Relaxed structures from a DFT study of Ge on Si's site next to O on N's site in Si3N4 (P63/m); on the N site with 3 Si at 1.73 Å

They can include metastable forms, forms that only their symmetry keeps from distorting, and reference structures, such as a clean host or a free molecule. Many lattices were held, and may come from another functional. Learned potentials proposed many of the starting structures, and made any amorphous part.

A supercell with the defect (1 Ge, 95 N, 1 O and 71 Si atoms, charge +1), relaxed in r2SCAN:
168
Lattice="0 -13.173 0 11.4082 -6.5865 0 -3.8027 6.5865 11.6245" pbc="T T T"
N 8.622 -15.349 0.724
Si 5.475 -14.676 0.725
Si 10.029 -14.332 0.723
Ge 2.349 -14.246 0.726
N 5.165 -12.991 0.726
N 1.379 -11.215 0.726
N 8.98 -11.206 0.724
Si -0.211 -10.501 0.726
Si 7.396 -10.502 0.726
N 0.003 -8.785 0.726
N 7.608 -8.787 0.726
N 4.825 -8.747 0.729
Si 1.594 -8.109 0.727
Si 9.199 -8.112 0.727
Si 6.233 -7.74 0.73
N 1.423 -6.38 0.727
N 9.023 -6.387 0.727
N 5.192 -4.612 0.729
Si 3.604 -3.997 0.728
O 3.88 -2.253 0.726
N 0.993 -2.246 0.726
N 10.393 -17.586 2.181
Si 7.83 -15.858 2.18
N 6.23 -15.153 2.18
N 9.998 -13.383 2.173
Si 5.178 -12.015 2.187
Si 9.808 -11.662 2.178
Si 2.218 -11.601 2.199
N 3.813 -10.96 2.176
N 6.587 -11.012 2.173
Si 4.021 -9.243 2.181
N 2.427 -8.561 2.179
N 10.033 -8.56 2.183
N 6.202 -6.791 2.182
Si 1.377 -5.437 2.181
Si 8.996 -5.44 2.181
Si 6.027 -5.073 2.192
N -0.005 -4.405 2.187
N 2.784 -4.393 2.175
N 7.613 -4.396 2.178
Si 0.192 -2.697 2.202
N 2.413 -13.329 2.264
N 8.622 -15.348 3.63
Si 5.395 -14.687 3.639
Si 10.026 -14.326 3.627
N 5.212 -12.967 3.633
N 1.375 -11.182 3.646
N 8.977 -11.205 3.628
Si -0.216 -10.492 3.638
Si 7.393 -10.503 3.63
N -0.002 -8.777 3.632
N 4.823 -8.755 3.635
N 7.604 -8.786 3.63
Si 1.593 -8.107 3.634
Si 9.196 -8.109 3.637
Si 6.228 -7.741 3.637
N 1.423 -6.38 3.63
N 9.017 -6.384 3.634
N 5.179 -4.615 3.632
Si 3.598 -3.912 3.64
N 1.02 -2.18 3.637
N 3.801 -2.192 3.594
Si 2.415 -1.157 3.674
Si 5.185 -12.016 5.089
Si 2.211 -11.647 5.096
N 3.803 -10.977 5.085
N 6.585 -10.997 5.083
Si 4.014 -9.259 5.087
N 2.428 -8.558 5.086
N -1.409 -6.789 5.075
N 6.199 -6.79 5.087
Si 1.382 -5.431 5.085
Si 8.987 -5.433 5.087
Si -1.593 -5.065 5.08
Si 6.015 -5.068 5.09
N 0.001 -4.392 5.085
N 2.784 -4.406 5.083
N 7.605 -4.392 5.082
Si 0.208 -2.676 5.096
Si 7.815 -2.678 5.082
N -1.375 -1.972 5.088
N 6.227 -1.973 5.083
N 2.39 -0.202 5.107
N -1.021 2.178 5.088
N 8.622 -15.348 6.532
N 5.212 -12.968 6.538
N 1.372 -11.2 6.546
N 8.979 -11.199 6.531
Si -0.212 -10.496 6.54
Si 7.393 -10.496 6.535
N -0.002 -8.78 6.545
N 4.821 -8.76 6.539
N 7.605 -8.781 6.538
Si 1.592 -8.105 6.536
Si 9.197 -8.106 6.541
Si -1.384 -7.74 6.522
Si 6.225 -7.741 6.539
N 1.412 -6.381 6.536
N 9.018 -6.381 6.541
N 5.176 -4.615 6.539
Si 3.593 -3.911 6.54
N 1.019 -2.176 6.545
N 3.801 -2.194 6.532
Si 5.394 -1.519 6.539
Si 2.419 -1.155 6.554
Si 5.185 -12.019 7.992
N 3.803 -10.978 7.994
N 6.585 -10.996 7.989
Si 4.014 -9.262 7.989
N 2.425 -8.559 7.992
N -1.413 -6.788 7.97
N 6.196 -6.79 7.991
Si 1.382 -5.429 7.986
Si -1.593 -5.06 7.98
Si 6.013 -5.067 7.991
N 0 -4.391 7.995
N 2.783 -4.411 7.991
N 7.606 -4.392 7.991
Si 0.21 -2.673 7.996
Si 7.813 -2.676 7.982
N -1.374 -1.97 7.993
N 6.23 -1.973 7.989
N 2.396 -0.203 8.001
Si -2.421 1.155 7.991
Si 2.213 1.52 7.993
N -1.02 2.182 7.996
Si 7.39 -10.491 9.438
N 4.82 -8.76 9.443
N 7.604 -8.776 9.445
Si 1.593 -8.101 9.436
Si -1.387 -7.744 9.403
Si 6.223 -7.739 9.441
N 1.41 -6.381 9.442
N -2.427 -4.595 9.432
N 5.175 -4.62 9.444
Si 3.591 -3.918 9.445
N 1.02 -2.17 9.447
N 3.801 -2.2 9.447
Si -2.21 -1.521 9.444
Si 5.392 -1.522 9.441
Si 2.425 -1.156 9.449
N -2.38 0.207 9.447
N 5.214 0.202 9.444
Si -0.205 2.675 9.44
N -2.784 4.407 9.44
N -0.001 -8.778 9.482
N 1.376 1.972 9.45
N -1.39 -6.743 10.812
Si 5.193 -12.026 10.897
N 3.81 -10.982 10.899
N 6.591 -10.999 10.896
Si 4.028 -9.272 10.892
N 2.427 -8.567 10.895
N 6.195 -6.797 10.898
Si 1.375 -5.428 10.889
Si 6.005 -5.076 10.895
Si -1.585 -5.016 10.878
N 0.01 -4.374 10.903
N 2.784 -4.425 10.902
N 7.6 -4.405 10.889
Si 0.218 -2.657 10.901
Si 7.798 -2.697 10.875
N -1.375 -1.974 10.899
N 6.23 -1.974 10.894
N 2.399 -0.205 10.902
Si -2.426 1.15 10.896
Si 2.226 1.514 10.89
N -1.019 2.194 10.905
